Relaxed structures from a DFT study of the reaction O2* → 2 O* on Ru(0001) precovered with 2.9 C2H5 per nm²

They can include metastable forms and reference structures, such as a clean host or a free molecule. Learned potentials proposed many of the starting structures, and made any amorphous part.

A slab (C6H15Ru64), relaxed in rev-vdW-DF2 with the first 32 atoms held:
85
Lattice="10.8425 0 0 -5.4212 9.3898 0 0 0 22.5" pbc="T T F"
Ru 0 1.565 6
Ru 2.711 1.565 6
Ru 5.421 1.565 6
Ru 8.132 1.565 6
Ru -1.355 3.912 6
Ru 1.355 3.912 6
Ru 4.066 3.912 6
Ru 6.777 3.912 6
Ru -2.711 6.26 6
Ru 0 6.26 6
Ru 2.711 6.26 6
Ru 5.421 6.26 6
Ru -4.066 8.607 6
Ru -1.355 8.607 6
Ru 1.355 8.607 6
Ru 4.066 8.607 6
Ru 1.355 0.783 8.138
Ru 4.066 0.783 8.138
Ru 6.777 0.783 8.138
Ru 9.487 0.783 8.138
Ru 0 3.13 8.138
Ru 2.711 3.13 8.138
Ru 5.421 3.13 8.138
Ru 8.132 3.13 8.138
Ru -1.355 5.477 8.138
Ru 1.355 5.477 8.138
Ru 4.066 5.477 8.138
Ru 6.777 5.477 8.138
Ru -2.711 7.825 8.138
Ru 0 7.825 8.138
Ru 2.711 7.825 8.138
Ru 5.421 7.825 8.138
Ru 0.004 1.554 10.27
Ru 2.727 1.561 10.262
Ru 5.418 1.555 10.276
Ru 8.158 1.552 10.264
Ru -1.352 3.916 10.261
Ru 1.365 3.918 10.278
Ru 4.076 3.912 10.261
Ru 6.775 3.921 10.289
Ru -2.717 6.247 10.27
Ru 0.009 6.257 10.277
Ru 2.717 6.257 10.274
Ru 5.433 6.255 10.259
Ru -4.063 8.608 10.255
Ru -1.353 8.61 10.27
Ru 1.358 8.598 10.263
Ru 4.076 8.607 10.258
Ru 6.778 0.75 12.319
Ru 1.339 0.798 12.318
Ru 5.411 3.139 12.341
Ru 8.149 3.099 12.337
Ru 0.041 3.153 12.308
Ru 2.691 3.152 12.315
Ru -1.318 5.489 12.317
Ru 1.371 5.492 12.343
Ru 4.062 5.496 12.322
Ru -2.707 7.826 12.338
Ru 0.012 7.799 12.318
Ru 2.716 7.803 12.321
Ru 5.396 7.857 12.316
Ru 4.057 0.818 12.388
Ru 9.483 0.825 12.407
Ru 6.797 5.517 12.394
C 8.802 1.763 14.243
H 8.41 2.855 14.248
H 6.836 0.725 14.447
H -2.655 7.718 14.401
C 4.05 1.072 14.53
H 5.394 2.85 14.461
C 7.133 5.755 14.509
H 9.732 1.893 14.823
H -2.846 5.128 14.793
H 4.714 0.283 14.92
H 3.033 0.85 14.894
H 3.684 3.203 14.891
H -4.39 7.807 14.899
C 7.781 0.935 15.018
C 4.483 2.45 15.004
H 6.238 5.327 14.991
C -3.483 7.185 14.967
H 2.767 9.34 15.286
H 7.435 1.447 15.936
H -3.104 7.245 16.007
H 4.804 2.462 16.065
